Relaxed structures: Cmcm CaPtO3(110) on Ia-3 Y2O3(110)

2 cells of CaPtO3(110) on 1 of Y2O3(110), with [1-1-2] along [1-1-1]; the film is strained by +2.4% and +1.7% in the plane and −0.7% along its normal. The learned potential PET-MAD placed the film on the substrate, for up to three pairs of terminations. DFT then relaxed up to 6 Å on each side of the interface, with the rest of the substrate held and the rest of the film rigid, and the same atoms of each slab alone.

The strained slab of Cmcm CaPtO3(110) alone (32 Ca, 96 O and 32 Pt atoms), relaxed in r2SCAN+rVV10:
160
Lattice="9.167 0 0 -3.0557 8.6428 0 0 0 38.4" pbc="T T F"
O 6.019 3.134 7.248
O -0.092 7.456 7.248
O 1.194 3.238 7.806
O 4.25 7.559 7.806
Ca 6.395 1.01 7.877
Ca 0.283 5.332 7.878
O 1.001 0.535 8.475
O 4.057 4.856 8.475
Pt 5.962 4.194 8.801
Pt -0.15 8.515 8.8
Pt -0.007 2.204 8.864
O -1.199 3.929 8.948
Pt 3.049 6.525 8.864
O 1.857 8.25 8.948
Ca 2.814 3.222 9.405
Ca 5.87 7.543 9.405
O 7.664 1.021 9.874
O 1.552 5.342 9.874
O 5.118 2.822 9.98
O -0.993 7.143 9.979
O 2.919 0.908 10.693
O 5.975 5.23 10.693
O 0.347 2.653 10.771
O 3.403 6.975 10.771
Ca 5.369 0.577 11
Ca -0.743 4.898 11
O 3.278 4.087 11.519
O -2.833 8.409 11.519
Pt 8.28 1.447 11.783
Pt 5.253 3.644 11.793
Pt 2.168 5.768 11.783
Pt -0.859 7.965 11.793
O 7.216 3.176 11.996
O 1.105 7.498 11.996
Ca 2.102 2.358 12.474
Ca 5.158 6.68 12.474
O 7.01 0.251 12.856
O 4.535 2.034 12.867
O 0.899 4.572 12.856
O -1.576 6.355 12.867
O -0.179 1.858 13.648
O 2.876 6.179 13.648
O 2.346 0.093 13.651
O 5.401 4.415 13.651
Ca -1.317 4.095 14.006
Ca 1.738 8.417 14.006
O 2.688 3.28 14.503
O 5.744 7.601 14.503
Pt 7.72 0.67 14.736
Pt 4.665 2.831 14.738
Pt 1.608 4.991 14.736
Pt -1.446 7.152 14.738
O 6.642 2.38 14.975
O 0.53 6.701 14.975
Ca 1.474 1.568 15.47
Ca 4.53 5.889 15.47
O 3.927 1.246 15.824
O 0.34 3.802 15.824
O 6.983 5.567 15.824
O 3.396 8.123 15.824
O 8.423 1.059 16.62
O 4.837 3.616 16.623
O 2.312 5.381 16.62
O -1.275 7.938 16.623
Ca 7.285 3.297 16.978
Ca 1.174 7.618 16.978
O 2.124 2.482 17.475
O 5.18 6.803 17.475
Pt 4.101 2.033 17.71
Pt 1.044 4.193 17.708
Pt -2.01 6.354 17.71
Pt 4.099 8.514 17.708
O 6.077 1.581 17.947
O -0.034 5.903 17.947
Ca 0.91 0.769 18.442
Ca 3.965 5.091 18.442
O 3.362 0.447 18.796
O -0.224 3.004 18.796
O 6.418 4.769 18.796
O 2.832 7.325 18.796
O 7.859 0.261 19.592
O 4.272 2.818 19.595
O 1.747 4.582 19.592
O -1.839 7.139 19.595
Ca 6.721 2.499 19.95
Ca 0.609 6.82 19.95
O 1.559 1.683 20.447
O 4.615 6.004 20.447
Pt 3.536 1.234 20.682
Pt 0.479 3.394 20.68
Pt 6.592 5.555 20.682
Pt 3.535 7.716 20.68
O 5.513 0.783 20.919
O -0.599 5.104 20.919
Ca 3.401 4.292 21.414
Ca -2.711 8.614 21.414
O 8.379 2.205 21.768
O 5.854 3.97 21.768
O 2.267 6.527 21.768
O -0.258 8.292 21.768
O 3.708 2.02 22.567
O 1.183 3.784 22.564
O 6.763 6.341 22.567
O 4.239 8.105 22.564
Ca 6.156 1.7 22.922
Ca 0.045 6.022 22.922
O 0.995 0.885 23.419
O 4.051 5.206 23.419
Pt 2.972 0.436 23.654
Pt -0.085 2.596 23.652
Pt 6.027 4.757 23.654
Pt 2.97 6.917 23.652
O -1.163 4.306 23.891
O 1.892 8.627 23.891
Ca 2.836 3.494 24.386
Ca 5.892 7.815 24.386
O 7.814 1.407 24.74
O 5.289 3.172 24.74
O 1.703 5.728 24.74
O -0.822 7.493 24.74
O 3.143 1.221 25.539
O 0.618 2.986 25.536
O 6.199 5.543 25.539
O 3.674 7.307 25.536
Ca 5.538 0.9 25.934
Ca -0.573 5.221 25.934
O 0.43 0.075 26.398
O 3.485 4.396 26.398
Pt 8.525 1.799 26.615
Pt 5.451 3.933 26.605
Pt 2.413 6.12 26.615
Pt -0.66 8.254 26.605
O 7.422 3.479 26.879
O 1.311 7.8 26.879
Ca 2.285 2.662 27.387
Ca 5.34 6.984 27.387
O 7.29 0.578 27.643
O 1.178 4.899 27.643
O 4.709 2.35 27.717
O -1.402 6.671 27.717
O 2.542 0.412 28.45
O 5.598 4.734 28.45
O -0.042 2.208 28.527
O 3.013 6.529 28.527
Ca -1.267 4.262 29.023
Ca 1.789 8.584 29.023
O 2.723 3.605 29.466
O 5.778 7.926 29.466
Pt 7.628 1.003 29.556
Pt 4.717 3.37 29.607
Pt 1.517 5.325 29.556
Pt -1.395 7.691 29.607
O 6.612 2.667 29.974
O 0.501 6.989 29.974
Ca 1.242 2.176 30.515
Ca 4.297 6.497 30.515
O 0.351 4.265 30.647
O 3.407 8.586 30.647
O 1.575 0.056 31.2
O 4.63 4.378 31.2
